Relaxed structures from a DFT study of B on Ga's site in GaN (P63mc)

They can include metastable forms and reference structures, such as a clean host or a free molecule. Learned potentials proposed many of the starting structures, and made any amorphous part.

A periodic cell (BGa149N150), relaxed in DD-r2SCAN (18.4% exact exchange):
300
Lattice="15.8551 0 0 -7.9275 13.7309 0 0 0 15.4707" pbc="T T T"
Ga -0.001 1.828 0
Ga 3.17 1.831 0.002
Ga 6.341 1.834 0
Ga 9.513 1.831 0.002
Ga 12.684 1.828 0
Ga -1.586 4.577 0
Ga 1.587 4.579 0
Ga 4.763 4.59 0.005
Ga 7.92 4.59 0.005
Ga 11.096 4.579 0
Ga -3.174 7.324 0
Ga 0.001 7.324 0
Ga 3.173 7.325 0.003
Ga 9.51 7.324 0.003
Ga -4.772 10.069 0.005
Ga -1.586 10.069 0.001
Ga 1.599 10.069 0.005
Ga -6.35 12.803 0.005
Ga -3.174 12.814 0
Ga 0.002 12.814 0
Ga 3.178 12.803 0.005
Ga 6.341 12.813 0.003
Ga 6.341 7.379 0.052
Ga 4.804 10.042 0.052
Ga 7.879 10.042 0.052
N -0.001 1.827 1.944
N 3.167 1.833 1.948
N 6.341 1.84 1.946
N 9.516 1.833 1.948
N 12.684 1.827 1.944
N -1.586 4.577 1.946
N 1.587 4.579 1.944
N 11.095 4.579 1.944
N -3.175 7.324 1.944
N 0.003 7.324 1.944
N 3.171 7.323 1.942
N 9.512 7.323 1.942
N -1.586 10.066 1.947
N -3.179 12.811 1.946
N 0.007 12.811 1.946
N 6.341 12.815 1.942
N 4.774 4.626 1.951
N 7.909 4.626 1.951
N 6.341 7.586 2.03
N 4.983 9.938 2.03
N 7.699 9.938 2.03
N -4.809 10.06 1.951
N 1.637 10.06 1.951
N -6.376 12.775 1.951
N 3.204 12.775 1.951
Ga 1.576 0.898 2.576
Ga 4.755 0.916 2.578
Ga 7.928 0.916 2.578
Ga 11.107 0.898 2.576
Ga 14.269 0.911 2.578
Ga 0.002 3.66 2.577
Ga 3.181 3.678 2.576
Ga 6.341 3.677 2.58
Ga 9.502 3.678 2.576
Ga 12.681 3.66 2.577
Ga -1.586 6.411 2.577
Ga 1.589 6.41 2.578
Ga 11.094 6.41 2.578
Ga 4.783 6.481 2.58
Ga 7.9 6.481 2.58
Ga 3.247 9.14 2.58
Ga 9.435 9.14 2.58
Ga -3.192 9.155 2.576
Ga 0.019 9.155 2.576
B 6.341 9.154 2.58
Ga 4.806 11.84 2.58
Ga 7.877 11.84 2.58
Ga -4.771 11.892 2.58
Ga -1.586 11.899 2.578
Ga 1.598 11.892 2.58
N 6.341 9.154 4.252
N 1.584 0.911 4.52
N 4.756 0.915 4.523
N 7.926 0.915 4.523
N 11.099 0.911 4.52
N 14.269 0.916 4.522
N 0 3.661 4.523
N 3.174 3.664 4.52
N 6.341 3.663 4.522
N 9.509 3.664 4.52
N 12.682 3.661 4.523
N -1.586 6.409 4.523
N 1.584 6.407 4.522
N 4.756 6.414 4.518
N 7.927 6.414 4.518
N 11.098 6.407 4.522
N -3.176 9.155 4.52
N 0.003 9.155 4.52
N 3.176 9.151 4.518
N 9.507 9.15 4.518
N -4.758 11.899 4.522
N -1.586 11.901 4.523
N 1.586 11.899 4.522
N 4.762 11.897 4.518
N 7.921 11.897 4.518
Ga 6.341 7.361 5.083
Ga 4.789 10.05 5.083
Ga 7.894 10.05 5.083
Ga 0 1.83 5.156
Ga 3.17 1.831 5.152
Ga 6.341 1.832 5.156
Ga 9.513 1.831 5.152
Ga 12.683 1.83 5.156
Ga -1.586 4.577 5.155
Ga 1.586 4.577 5.156
Ga 4.759 4.584 5.151
Ga 7.924 4.584 5.151
Ga 11.097 4.577 5.156
Ga -3.172 7.324 5.156
Ga 0 7.324 5.156
Ga 3.169 7.322 5.153
Ga 9.514 7.322 5.153
Ga -4.765 10.068 5.151
Ga -1.586 10.068 5.152
Ga 1.592 10.068 5.151
Ga -6.347 12.809 5.151
Ga -3.173 12.815 5.156
Ga 0.001 12.815 5.156
Ga 3.175 12.809 5.151
Ga 6.341 12.817 5.153
N 6.341 7.342 7.048
N 4.772 10.06 7.048
N 7.911 10.06 7.048
N -0.001 1.83 7.101
N 3.169 1.831 7.099
N 6.341 1.832 7.102
N 9.513 1.831 7.099
N 12.683 1.83 7.101
N -1.586 4.577 7.101
N 1.586 4.578 7.101
N 4.757 4.58 7.096
N 7.925 4.58 7.096
N 11.097 4.578 7.101
N -3.173 7.324 7.101
N 0 7.324 7.101
N 3.169 7.322 7.095
N 9.514 7.322 7.095
N -4.761 10.069 7.096
N -1.586 10.068 7.099
N 1.589 10.069 7.096
N -6.345 12.812 7.096
N -3.173 12.815 7.102
N 0 12.815 7.102
N 3.172 12.813 7.096
N 6.341 12.817 7.095
Ga 1.584 0.913 7.734
Ga 4.755 0.916 7.734
Ga 7.927 0.916 7.734
Ga 11.098 0.913 7.734
Ga 14.269 0.914 7.735
Ga 0 3.661 7.735
Ga 3.173 3.664 7.734
Ga 6.341 3.664 7.733
Ga 9.51 3.664 7.734
Ga 12.683 3.661 7.735
Ga -1.586 6.409 7.735
Ga 1.586 6.409 7.736
Ga 4.763 6.416 7.713
Ga 7.92 6.416 7.713
Ga 11.096 6.409 7.736
Ga -3.175 9.155 7.734
Ga 0.002 9.155 7.734
Ga 3.181 9.156 7.713
Ga 6.341 9.154 7.723
Ga 9.501 9.156 7.713
Ga -4.759 11.899 7.733
Ga -1.586 11.899 7.734
Ga 1.587 11.899 7.733
Ga 4.759 11.89 7.713
Ga 7.923 11.89 7.713
N 1.585 0.913 9.68
N 4.756 0.916 9.68
N 7.927 0.916 9.68
N 11.098 0.913 9.68
N 14.269 0.912 9.682
N 0 3.661 9.681
N 3.172 3.663 9.68
N 6.341 3.664 9.68
N 9.51 3.663 9.68
N 12.683 3.661 9.681
N -1.586 6.409 9.681
N 1.588 6.41 9.682
N 4.759 6.411 9.664
N 7.923 6.411 9.664
N 11.095 6.41 9.682
N -3.174 9.155 9.68
N 0.001 9.155 9.68
N 3.175 9.155 9.664
N 6.341 9.154 9.667
N 9.508 9.155 9.664
N -4.759 11.899 9.68
N -1.586 11.9 9.681
N 1.587 11.899 9.68
N 4.757 11.896 9.664
N 7.926 11.896 9.664
Ga 0 1.829 10.314
Ga 3.17 1.831 10.314
Ga 6.341 1.832 10.313
Ga 9.513 1.831 10.314
Ga 12.683 1.829 10.314
Ga -1.586 4.577 10.313
Ga 1.586 4.578 10.314
Ga 4.757 4.583 10.312
Ga 7.926 4.583 10.312
Ga 11.096 4.578 10.314
Ga -3.173 7.324 10.314
Ga 0.001 7.324 10.314
Ga 3.177 7.327 10.31
Ga 6.341 7.323 10.305
Ga 9.506 7.327 10.31
Ga -4.763 10.067 10.312
Ga -1.586 10.069 10.314
Ga 1.591 10.067 10.312
Ga 4.756 10.069 10.305
Ga 7.927 10.069 10.305
Ga -6.348 12.812 10.312
Ga -3.173 12.815 10.313
Ga 0.001 12.815 10.313
Ga 3.175 12.812 10.312
Ga 6.341 12.808 10.31
N 6.341 7.324 12.248
N 4.756 10.069 12.248
N 7.926 10.069 12.248
N -0.001 1.829 12.26
N 3.169 1.831 12.261
N 6.341 1.833 12.26
N 9.513 1.831 12.261
N 12.683 1.829 12.26
N -1.586 4.577 12.259
N 1.586 4.578 12.26
N 4.757 4.585 12.262
N 7.926 4.585 12.262
N 11.096 4.578 12.26
N -3.173 7.324 12.26
N 0.001 7.324 12.26
N 3.177 7.327 12.263
N 9.505 7.327 12.263
N -4.765 10.066 12.262
N -1.586 10.068 12.261
N 1.592 10.066 12.262
N -6.349 12.811 12.262
N -3.173 12.815 12.26
N 0.001 12.815 12.26
N 3.177 12.811 12.262
N 6.341 12.807 12.263
Ga 1.584 0.912 12.894
Ga 4.756 0.915 12.893
Ga 7.927 0.915 12.893
Ga 11.099 0.912 12.894
Ga 14.269 0.911 12.89
Ga 0 3.661 12.892
Ga 3.173 3.664 12.894
Ga 6.341 3.665 12.893
Ga 9.51 3.664 12.894
Ga 12.683 3.661 12.892
Ga -1.586 6.408 12.892
Ga 1.589 6.41 12.89
Ga 4.765 6.416 12.905
Ga 7.918 6.416 12.905
Ga 11.094 6.41 12.89
Ga -3.175 9.155 12.894
Ga 0.003 9.155 12.894
Ga 3.182 9.158 12.905
Ga 6.341 9.154 12.875
Ga 9.501 9.158 12.905
Ga -4.76 11.898 12.893
Ga -1.586 11.9 12.893
Ga 1.588 11.899 12.893
Ga 4.758 11.888 12.905
Ga 7.925 11.888 12.905
N 1.584 0.908 14.842
N 4.756 0.915 14.839
N 7.927 0.915 14.839
N 11.099 0.908 14.842
N 14.269 0.911 14.835
N 0.001 3.661 14.838
N 3.177 3.666 14.842
N 6.341 3.665 14.839
N 9.506 3.666 14.842
N 12.682 3.661 14.838
N -1.586 6.409 14.838
N 1.589 6.41 14.835
N 11.094 6.41 14.835
N -3.179 9.157 14.842
N 0.006 9.157 14.842
N 6.341 9.154 14.8
N -4.76 11.898 14.839
N -1.586 11.9 14.839
N 1.588 11.899 14.839
N 4.775 6.425 14.86
N 7.907 6.425 14.86
N 3.195 9.162 14.86
N 9.487 9.162 14.86
N 4.761 11.874 14.86
N 7.921 11.874 14.86

A periodic cell (BGa149N150, charge +1, net moment 1 μB), relaxed in r2SCAN:
300
Lattice="15.919 0 0 -7.9595 13.7863 0 0 0 15.5531" pbc="T T T"
Ga 4.775 4.596 0.001
Ga 7.959 4.593 -0.001
Ga 11.143 4.596 0.001
Ga -0.001 7.337 0.003
Ga 6.365 7.354 -0.001
Ga 9.553 7.354 -0.001
Ga -1.593 10.11 0.001
Ga 1.592 10.11 0.001
Ga 7.959 10.11 0.001
Ga -3.198 12.875 0.003
Ga -0.001 12.868 0.001
Ga 3.197 12.875 0.003
N 3.173 1.835 1.944
N 6.364 1.838 1.948
N 9.554 1.838 1.948
N 12.745 1.835 1.944
N -1.585 4.588 1.944
N 1.584 4.588 1.944
N -3.183 7.35 1.948
N 3.181 7.35 1.948
N -4.778 10.113 1.948
N 4.776 10.113 1.948
N -6.371 12.878 1.944
N 6.37 12.878 1.944
N 4.77 4.593 1.953
N 7.959 4.595 1.952
N 11.148 4.593 1.953
N -0.001 7.351 1.953
N 6.366 7.353 1.952
N 9.552 7.353 1.952
N -1.592 10.11 1.952
N 1.591 10.11 1.952
N 7.959 10.116 1.953
N -3.186 12.868 1.953
N -0.001 12.867 1.952
N 3.185 12.868 1.953
N -0.001 1.838 2.213
Ga 1.628 0.898 2.621
Ga 4.778 0.919 2.586
Ga 7.959 0.919 2.587
Ga 11.14 0.919 2.586
Ga 14.289 0.898 2.62
Ga -0.001 3.719 2.62
Ga 3.182 3.676 2.595
Ga 6.367 3.676 2.591
Ga 9.551 3.676 2.591
Ga 12.736 3.676 2.595
Ga -1.594 6.436 2.586
Ga 1.592 6.436 2.586
Ga 4.775 6.434 2.591
Ga 7.959 6.434 2.591
Ga 11.143 6.434 2.591
Ga -3.184 9.191 2.587
Ga -0.001 9.192 2.592
Ga 3.183 9.191 2.587
Ga 6.367 9.191 2.591
Ga 9.551 9.191 2.591
Ga -4.775 11.946 2.586
Ga -1.592 11.948 2.592
Ga 1.591 11.948 2.592
Ga 4.774 11.946 2.586
Ga 7.959 11.949 2.595
N 4.774 0.921 4.54
N 7.959 0.92 4.541
N 11.144 0.921 4.54
N 3.182 3.676 4.544
N 6.367 3.676 4.544
N 9.551 3.676 4.544
N 12.735 3.676 4.544
N -1.593 6.432 4.54
N 1.592 6.432 4.54
N 4.774 6.434 4.544
N 7.959 6.434 4.544
N 11.143 6.434 4.544
N -3.185 9.191 4.541
N -0.001 9.19 4.545
N 3.183 9.191 4.541
N 6.367 9.191 4.544
N 9.551 9.191 4.544
N -4.778 11.948 4.54
N -1.593 11.949 4.545
N 1.592 11.949 4.545
N 4.777 11.948 4.54
N 7.959 11.949 4.544
N 1.598 0.915 4.569
N 14.32 0.915 4.569
N -0.001 3.684 4.569
Ga -0.001 1.838 5.194
Ga 3.194 1.843 5.193
Ga 6.369 1.838 5.183
Ga 9.549 1.838 5.183
Ga 12.724 1.843 5.193
Ga -1.602 4.603 5.193
Ga 1.601 4.603 5.193
Ga 4.778 4.597 5.185
Ga 7.959 4.596 5.184
Ga 11.139 4.597 5.185
Ga -3.185 7.355 5.183
Ga -0.001 7.352 5.182
Ga 3.184 7.355 5.183
Ga 6.367 7.353 5.184
Ga 9.55 7.353 5.184
Ga -4.775 10.109 5.183
Ga -1.593 10.11 5.183
Ga 1.592 10.11 5.183
Ga 4.774 10.109 5.183
Ga 7.959 10.106 5.185
Ga -6.367 12.856 5.193
Ga -3.185 12.867 5.182
Ga -0.001 12.868 5.183
Ga 3.183 12.867 5.182
Ga 6.365 12.856 5.193
N -0.001 1.838 7.144
N 3.187 1.84 7.142
N 6.367 1.837 7.137
N 9.551 1.837 7.137
N 12.731 1.84 7.142
N -1.596 4.597 7.142
N 1.595 4.597 7.142
N 4.775 4.595 7.139
N 7.959 4.595 7.137
N 11.143 4.595 7.139
N -3.184 7.353 7.137
N -0.001 7.351 7.137
N 3.183 7.353 7.137
N 6.367 7.353 7.137
N 9.551 7.353 7.137
N -4.776 10.11 7.137
N -1.593 10.11 7.137
N 1.592 10.11 7.137
N 4.774 10.11 7.137
N 7.959 10.11 7.139
N -6.368 12.863 7.142
N -3.186 12.868 7.137
N -0.001 12.868 7.137
N 3.184 12.868 7.137
N 6.367 12.863 7.142
Ga 1.597 0.916 7.77
Ga 4.779 0.918 7.779
Ga 7.959 0.919 7.777
Ga 11.139 0.918 7.779
Ga 14.321 0.916 7.77
Ga -0.001 3.683 7.77
Ga 3.186 3.678 7.781
Ga 6.368 3.676 7.776
Ga 9.55 3.676 7.776
Ga 12.732 3.678 7.781
Ga -1.593 6.438 7.779
Ga 1.592 6.438 7.779
Ga 4.775 6.435 7.776
Ga 7.959 6.434 7.776
Ga 11.143 6.435 7.776
Ga -3.184 9.191 7.777
Ga -0.001 9.192 7.775
Ga 3.183 9.191 7.777
Ga 6.366 9.19 7.776
Ga 9.552 9.19 7.776
Ga -4.773 11.946 7.779
Ga -1.592 11.948 7.775
Ga 1.591 11.948 7.775
Ga 4.772 11.946 7.779
Ga 7.959 11.945 7.781
N 1.596 0.916 9.722
N 4.774 0.92 9.735
N 7.959 0.92 9.733
N 11.144 0.92 9.735
N 14.321 0.916 9.722
N -0.001 3.682 9.722
N 3.182 3.676 9.737
N 6.367 3.675 9.731
N 9.551 3.675 9.731
N 12.736 3.676 9.737
N -1.593 6.433 9.735
N 1.591 6.433 9.735
N 4.774 6.434 9.731
N 7.959 6.434 9.73
N 11.144 6.434 9.731
N -3.185 9.191 9.733
N -0.001 9.19 9.73
N 3.184 9.191 9.733
N 6.366 9.192 9.731
N 9.552 9.192 9.731
N -4.777 11.949 9.735
N -1.593 11.948 9.73
N 1.592 11.948 9.73
N 4.776 11.949 9.735
N 7.959 11.95 9.737
Ga -0.001 1.838 10.318
Ga 3.183 1.837 10.366
Ga 6.367 1.838 10.372
Ga 9.55 1.838 10.372
Ga 12.734 1.837 10.366
Ga -1.591 4.597 10.366
Ga 1.59 4.597 10.366
Ga 4.778 4.597 10.367
Ga 7.959 4.596 10.368
Ga 11.14 4.597 10.367
Ga -3.185 7.353 10.372
Ga -0.001 7.355 10.37
Ga 3.183 7.353 10.372
Ga 6.367 7.353 10.368
Ga 9.55 7.353 10.368
Ga -4.776 10.11 10.372
Ga -1.592 10.11 10.369
Ga 1.591 10.11 10.369
Ga 4.775 10.11 10.372
Ga 7.959 10.107 10.367
Ga -6.367 12.868 10.366
Ga -3.183 12.866 10.37
Ga -0.001 12.867 10.369
Ga 3.181 12.866 10.37
Ga 6.366 12.868 10.366
N -0.001 1.838 12.261
N 3.17 1.835 12.333
N 6.361 1.836 12.329
N 9.557 1.836 12.329
N 12.748 1.835 12.333
N -1.583 4.585 12.333
N 1.582 4.585 12.333
N 4.773 4.595 12.321
N 7.959 4.594 12.322
N 11.144 4.595 12.321
N -3.179 7.349 12.329
N -0.001 7.35 12.325
N 3.178 7.349 12.329
N 6.366 7.353 12.322
N 9.552 7.353 12.322
N -4.777 10.116 12.329
N -1.592 10.11 12.324
N 1.591 10.11 12.324
N 4.776 10.116 12.329
N 7.959 10.112 12.321
N -6.373 12.88 12.333
N -3.187 12.869 12.325
N -0.001 12.867 12.324
N 3.186 12.869 12.325
N 6.371 12.88 12.333
Ga 1.567 0.933 12.923
Ga 14.35 0.933 12.923
Ga -0.001 3.649 12.923
Ga 4.768 0.917 12.964
Ga 7.959 0.918 12.962
Ga 11.149 0.917 12.964
Ga 3.188 3.679 12.956
Ga 6.367 3.676 12.961
Ga 9.55 3.676 12.961
Ga 12.73 3.679 12.956
Ga -1.587 6.429 12.964
Ga 1.586 6.429 12.964
Ga 4.775 6.434 12.961
Ga 7.959 6.434 12.961
Ga 11.142 6.434 12.961
Ga -3.184 9.191 12.962
Ga -0.001 9.19 12.961
Ga 3.182 9.192 12.962
Ga 6.367 9.191 12.961
Ga 9.551 9.191 12.961
Ga -1.593 11.948 12.961
Ga 1.592 11.948 12.961
Ga 7.959 11.943 12.956
Ga -4.778 11.955 12.964
Ga 4.777 11.955 12.964
N 4.71 0.93 14.92
N 7.959 0.923 14.917
N 11.208 0.93 14.92
N 1.323 1.074 14.947
N 14.595 1.074 14.947
N -0.001 3.367 14.947
N 3.182 3.676 14.907
N 6.363 3.675 14.913
N 9.555 3.675 14.913
N 12.736 3.676 14.907
N -1.57 6.372 14.92
N 1.568 6.372 14.92
N 4.772 6.431 14.913
N 7.959 6.434 14.914
N 11.146 6.431 14.913
N -3.188 9.189 14.917
N -0.001 9.18 14.916
N 3.186 9.189 14.917
N 6.368 9.195 14.913
N 9.55 9.195 14.913
N 7.959 11.95 14.907
N -4.819 11.999 14.92
N -1.602 11.954 14.916
N 1.601 11.954 14.916
N 4.817 11.999 14.92
B -0.001 1.838 15.066
Ga 6.346 1.838 15.55
Ga 9.571 1.838 15.55
Ga -3.174 7.335 15.55
Ga 3.173 7.335 15.55
Ga -4.787 10.128 15.55
Ga 4.785 10.128 15.55
Ga 3.103 1.862 15.551
Ga 12.814 1.862 15.551
Ga -1.573 4.514 15.551
Ga 1.572 4.514 15.551
Ga -6.429 12.925 15.551
Ga 6.427 12.925 15.551

A periodic cell (BGa149N150), relaxed in r2SCAN:
300
Lattice="15.919 0 0 -7.9595 13.7863 0 0 0 15.5531" pbc="T T T"
Ga -0.002 1.836 0.001
Ga 3.182 1.838 0.003
Ga 6.366 1.841 0.001
Ga 9.55 1.838 0.003
Ga 12.734 1.836 0.001
Ga -1.593 4.596 0.001
Ga 1.592 4.597 0.001
Ga 4.781 4.608 0.006
Ga 7.951 4.608 0.006
Ga 11.14 4.597 0.001
Ga -3.187 7.354 0.001
Ga 0.001 7.354 0.001
Ga 3.185 7.354 0.004
Ga 9.548 7.354 0.004
Ga -4.792 10.11 0.006
Ga -1.593 10.11 0.003
Ga 1.605 10.11 0.006
Ga -6.377 12.855 0.006
Ga -3.188 12.866 0.001
Ga 0.001 12.866 0.001
Ga 3.19 12.855 0.006
Ga 6.366 12.865 0.004
Ga 6.366 7.408 0.054
Ga 4.823 10.082 0.054
Ga 7.91 10.082 0.054
N -0.002 1.835 1.953
N 3.179 1.84 1.957
N 6.366 1.847 1.956
N 9.553 1.84 1.957
N 12.735 1.835 1.953
N -1.593 4.596 1.955
N 1.593 4.598 1.953
N 4.793 4.646 1.96
N 7.94 4.645 1.96
N 11.139 4.598 1.953
N -3.189 7.354 1.953
N 0.002 7.354 1.953
N 3.183 7.353 1.951
N 9.55 7.353 1.951
N 6.366 7.62 2.041
N 5.006 9.976 2.042
N 7.726 9.976 2.041
N -4.829 10.101 1.96
N -1.593 10.106 1.957
N 1.643 10.101 1.96
N -6.403 12.827 1.96
N 3.216 12.827 1.96
N -3.193 12.863 1.956
N 0.006 12.863 1.956
N 6.366 12.867 1.951
Ga 1.581 0.901 2.591
Ga 4.773 0.92 2.593
Ga 7.959 0.92 2.593
Ga 11.151 0.901 2.591
Ga 14.326 0.914 2.593
Ga 0.001 3.675 2.592
Ga 3.193 3.694 2.591
Ga 6.366 3.692 2.594
Ga 9.539 3.693 2.591
Ga 12.731 3.675 2.592
Ga -1.593 6.437 2.592
Ga 1.595 6.436 2.593
Ga 11.138 6.436 2.593
Ga 4.802 6.508 2.595
Ga 7.931 6.508 2.595
Ga -3.205 9.192 2.591
Ga 0.019 9.192 2.591
Ga 3.26 9.178 2.595
B 6.366 9.191 2.593
Ga 9.472 9.178 2.595
Ga -4.79 11.941 2.595
Ga -1.593 11.947 2.593
Ga 1.604 11.941 2.595
Ga 4.825 11.888 2.595
Ga 7.908 11.887 2.595
N 6.366 9.191 4.269
N 1.59 0.915 4.544
N 4.775 0.919 4.546
N 7.958 0.919 4.546
N 11.143 0.915 4.543
N 14.326 0.92 4.545
N 0 3.676 4.546
N 3.186 3.679 4.543
N 6.366 3.678 4.545
N 9.547 3.679 4.543
N 12.733 3.676 4.546
N -1.593 6.435 4.546
N 1.59 6.434 4.545
N 4.774 6.44 4.541
N 7.958 6.44 4.541
N 11.143 6.433 4.545
N -3.189 9.192 4.544
N 0.003 9.192 4.544
N 3.188 9.188 4.541
N 9.545 9.188 4.541
N -4.778 11.948 4.546
N -1.593 11.949 4.546
N 1.592 11.948 4.546
N 4.78 11.945 4.541
N 7.953 11.945 4.541
Ga 6.366 7.392 5.111
Ga 4.808 10.091 5.111
Ga 7.925 10.091 5.111
Ga -0.001 1.837 5.184
Ga 3.182 1.839 5.181
Ga 6.366 1.84 5.184
Ga 9.551 1.839 5.181
Ga 12.733 1.837 5.184
Ga -1.593 4.596 5.184
Ga 1.592 4.596 5.184
Ga 4.778 4.603 5.179
Ga 7.955 4.603 5.179
Ga 11.141 4.596 5.184
Ga -3.186 7.354 5.184
Ga -0.001 7.354 5.184
Ga 3.181 7.352 5.181
Ga 9.551 7.352 5.182
Ga -4.785 10.109 5.179
Ga -1.593 10.109 5.181
Ga 1.598 10.109 5.179
Ga -6.373 12.861 5.179
Ga -3.186 12.867 5.185
Ga 0 12.867 5.184
Ga 3.187 12.861 5.179
Ga 6.366 12.869 5.181
N -0.001 1.837 7.138
N 3.182 1.839 7.136
N 6.366 1.839 7.138
N 9.551 1.839 7.136
N 12.734 1.837 7.138
N -1.593 4.596 7.138
N 1.591 4.596 7.138
N 4.776 4.599 7.133
N 7.957 4.599 7.133
N 11.141 4.596 7.138
N -3.186 7.353 7.138
N -0.001 7.353 7.138
N 3.181 7.352 7.132
N 6.366 7.372 7.085
N 9.551 7.352 7.132
N -4.781 10.11 7.133
N -1.593 10.109 7.136
N 1.594 10.11 7.133
N 4.79 10.101 7.085
N 7.942 10.101 7.085
N -6.371 12.864 7.133
N -3.186 12.867 7.139
N -0.001 12.867 7.139
N 3.185 12.864 7.133
N 6.366 12.869 7.131
Ga 1.59 0.916 7.776
Ga 4.774 0.92 7.776
Ga 7.959 0.92 7.776
Ga 11.143 0.916 7.776
Ga 14.326 0.917 7.778
Ga -0.001 3.676 7.777
Ga 3.185 3.678 7.776
Ga 6.366 3.679 7.775
Ga 9.548 3.678 7.776
Ga 12.733 3.676 7.777
Ga -1.593 6.434 7.777
Ga 1.592 6.435 7.778
Ga 4.782 6.442 7.755
Ga 7.951 6.442 7.755
Ga 11.14 6.435 7.778
Ga -3.188 9.192 7.776
Ga 0.001 9.192 7.776
Ga 3.193 9.193 7.755
Ga 6.366 9.191 7.764
Ga 9.539 9.193 7.755
Ga -4.779 11.947 7.775
Ga -1.593 11.947 7.776
Ga 1.593 11.947 7.775
Ga 4.778 11.938 7.755
Ga 7.954 11.938 7.755
N 1.591 0.917 9.731
N 4.774 0.919 9.731
N 7.959 0.919 9.731
N 11.142 0.917 9.731
N 14.326 0.916 9.733
N -0.001 3.676 9.731
N 3.184 3.677 9.731
N 6.366 3.679 9.73
N 9.548 3.677 9.731
N 12.733 3.676 9.731
N -1.593 6.434 9.731
N 1.594 6.436 9.732
N 4.778 6.437 9.714
N 7.955 6.437 9.714
N 11.139 6.436 9.732
N -3.187 9.192 9.731
N 0 9.192 9.731
N 3.187 9.192 9.715
N 6.366 9.191 9.717
N 9.545 9.192 9.715
N -4.779 11.947 9.731
N -1.593 11.948 9.731
N 1.593 11.947 9.731
N 4.775 11.944 9.715
N 7.957 11.944 9.714
Ga -0.001 1.837 10.37
Ga 3.182 1.838 10.37
Ga 6.366 1.84 10.369
Ga 9.55 1.838 10.37
Ga 12.733 1.837 10.37
Ga -1.593 4.595 10.369
Ga 1.592 4.596 10.369
Ga 4.775 4.602 10.368
Ga 7.957 4.602 10.368
Ga 11.14 4.596 10.37
Ga -3.187 7.354 10.37
Ga 0 7.354 10.37
Ga 3.189 7.357 10.366
Ga 6.366 7.353 10.361
Ga 9.543 7.357 10.366
Ga -4.783 10.108 10.368
Ga -1.593 10.11 10.37
Ga 1.596 10.108 10.368
Ga 4.774 10.11 10.361
Ga 7.958 10.11 10.361
Ga -6.374 12.863 10.368
Ga -3.186 12.867 10.369
Ga 0 12.867 10.369
Ga 3.187 12.863 10.368
Ga 6.366 12.86 10.366
N -0.001 1.837 12.324
N 3.182 1.839 12.326
N 6.366 1.84 12.324
N 9.551 1.839 12.326
N 12.734 1.837 12.324
N -1.593 4.596 12.323
N 1.592 4.596 12.324
N 4.775 4.604 12.326
N 7.957 4.604 12.326
N 11.141 4.596 12.324
N -3.186 7.354 12.324
N 0 7.354 12.324
N 3.19 7.357 12.327
N 6.366 7.353 12.312
N 9.543 7.357 12.327
N -4.785 10.107 12.326
N -1.593 10.109 12.326
N 1.598 10.107 12.326
N 4.775 10.11 12.313
N 7.958 10.11 12.312
N -6.376 12.863 12.326
N -3.187 12.866 12.324
N 0 12.866 12.324
N 3.189 12.863 12.326
N 6.366 12.859 12.327
Ga 6.366 9.191 12.944
Ga 1.59 0.916 12.964
Ga 4.774 0.919 12.963
Ga 7.958 0.919 12.963
Ga 11.143 0.916 12.964
Ga 14.326 0.915 12.96
Ga -0.001 3.676 12.961
Ga 3.185 3.679 12.964
Ga 6.366 3.679 12.962
Ga 9.547 3.679 12.964
Ga 12.733 3.676 12.962
Ga -1.593 6.434 12.962
Ga 1.594 6.436 12.959
Ga 4.783 6.442 12.975
Ga 7.949 6.442 12.975
Ga 11.138 6.436 12.96
Ga -3.189 9.192 12.964
Ga 0.002 9.192 12.964
Ga 3.194 9.195 12.975
Ga 9.539 9.195 12.975
Ga -4.78 11.947 12.963
Ga -1.593 11.948 12.963
Ga 1.593 11.947 12.963
Ga 4.777 11.936 12.975
Ga 7.956 11.936 12.975
N 1.59 0.912 14.92
N 4.774 0.919 14.917
N 7.958 0.919 14.917
N 11.143 0.911 14.92
N 14.326 0.914 14.914
N 0 3.676 14.916
N 3.189 3.681 14.92
N 6.366 3.68 14.916
N 9.544 3.681 14.92
N 12.733 3.676 14.916
N -1.593 6.435 14.916
N 1.594 6.436 14.913
N 11.138 6.436 14.914
N 4.794 6.451 14.938
N 7.939 6.451 14.938
N -3.192 9.194 14.92
N 0.006 9.194 14.92
N 3.207 9.199 14.938
N 6.366 9.191 14.878
N 9.525 9.199 14.938
N -4.78 11.947 14.917
N -1.593 11.948 14.917
N 1.593 11.947 14.917
N 4.78 11.922 14.938
N 7.953 11.922 14.938
